Relaxed structures from a DFT study of the aqueous oxidation of the Si-Ge bond of SiH2(GeH3)-GeH3 (a cluster model of SiGe) by H2O2; 3 further explicit waters

They can include metastable forms and fragments. Learned potentials proposed many of the starting structures.

The reactants' complex (2 Ge, 16 H, 5 O and 1 Si atoms, singlet), relaxed in B3LYP-D4 in a continuum of water:
24
pbc="F F F"
Ge 1.064 2.781 -0.454
Si 1.659 0.524 -0.967
Ge 0.347 -0.29 -2.793
O -0.465 -1.695 3.254
O 0.492 -2.233 2.318
O -0.533 0.901 2.544
O -1.958 0.275 0.31
O -1.074 -2.363 0.064
H -0.468 2.939 -0.396
H 1.645 3.221 0.908
H 1.601 3.74 -1.537
H 3.103 0.456 -1.322
H 1.445 -0.336 0.225
H 0.917 0.198 -4.141
H 0.315 -1.835 -2.814
H -1.107 0.212 -2.68
H -0.447 -0.717 3.046
H -0.048 -2.345 1.494
H 0.341 1.254 2.319
H -0.998 0.78 1.678
H -1.674 -0.65 0.133
H -1.795 0.753 -0.517
H -0.583 -2.54 -0.755
H -1.779 -3.03 0.084

The products' complex (2 Ge, 16 H, 5 O and 1 Si atoms, singlet), relaxed in B3LYP-D4 in a continuum of water:
24
pbc="F F F"
Ge 0.726 0.236 2.731
Si -1.444 -0.211 1.815
Ge -1.518 1.891 -0.576
O -1.541 0.247 0.23
O 2.189 0.343 -0.856
O 1.534 -2.262 -0.21
O -0.835 -1.746 -1.586
O 0.589 0.076 -3.087
H 0.637 0.537 4.244
H 1.689 -0.955 2.549
H 1.362 1.462 2.041
H -1.742 -1.664 1.868
H -2.471 0.514 2.613
H -2.486 2.771 0.23
H -1.998 1.607 -2.002
H -0.071 2.395 -0.512
H -1.204 -1.073 -0.974
H 1.75 0.947 -0.237
H 1.395 -2.33 0.747
H 1.83 -1.329 -0.353
H -0.036 -2.065 -1.104
H 0.004 -0.591 -2.645
H 1.629 0.363 -1.67
H 0.012 0.836 -3.258

An intermediate (2 Ge, 16 H, 5 O and 1 Si atoms, singlet), relaxed in B3LYP-D4 in a continuum of water:
24
pbc="F F F"
Ge -1.459 2.16 1.716
Si -0.57 1.943 -0.497
Ge -1.393 0.142 -1.865
O 1.783 1.021 1.071
O 0.741 0.492 0.205
O 2.125 -1.085 -1.374
O -0.04 -1.695 1.43
O 1.32 -3.084 -0.129
H -1.592 3.638 2.162
H -0.64 1.442 2.821
H -2.888 1.566 1.786
H 0.671 2.694 -0.833
H -1.555 2.959 -1.115
H -0.861 0.263 -3.317
H -1.087 -1.306 -1.418
H -2.935 0.256 -1.968
H 1.34 1.07 1.939
H 1.604 -0.402 -0.841
H 1.719 -2.292 -0.722
H 1.766 -1.046 -2.275
H -0.991 -1.832 1.301
H 0.172 -0.808 0.994
H 2.054 -3.517 0.341
H 0.713 -2.579 0.587
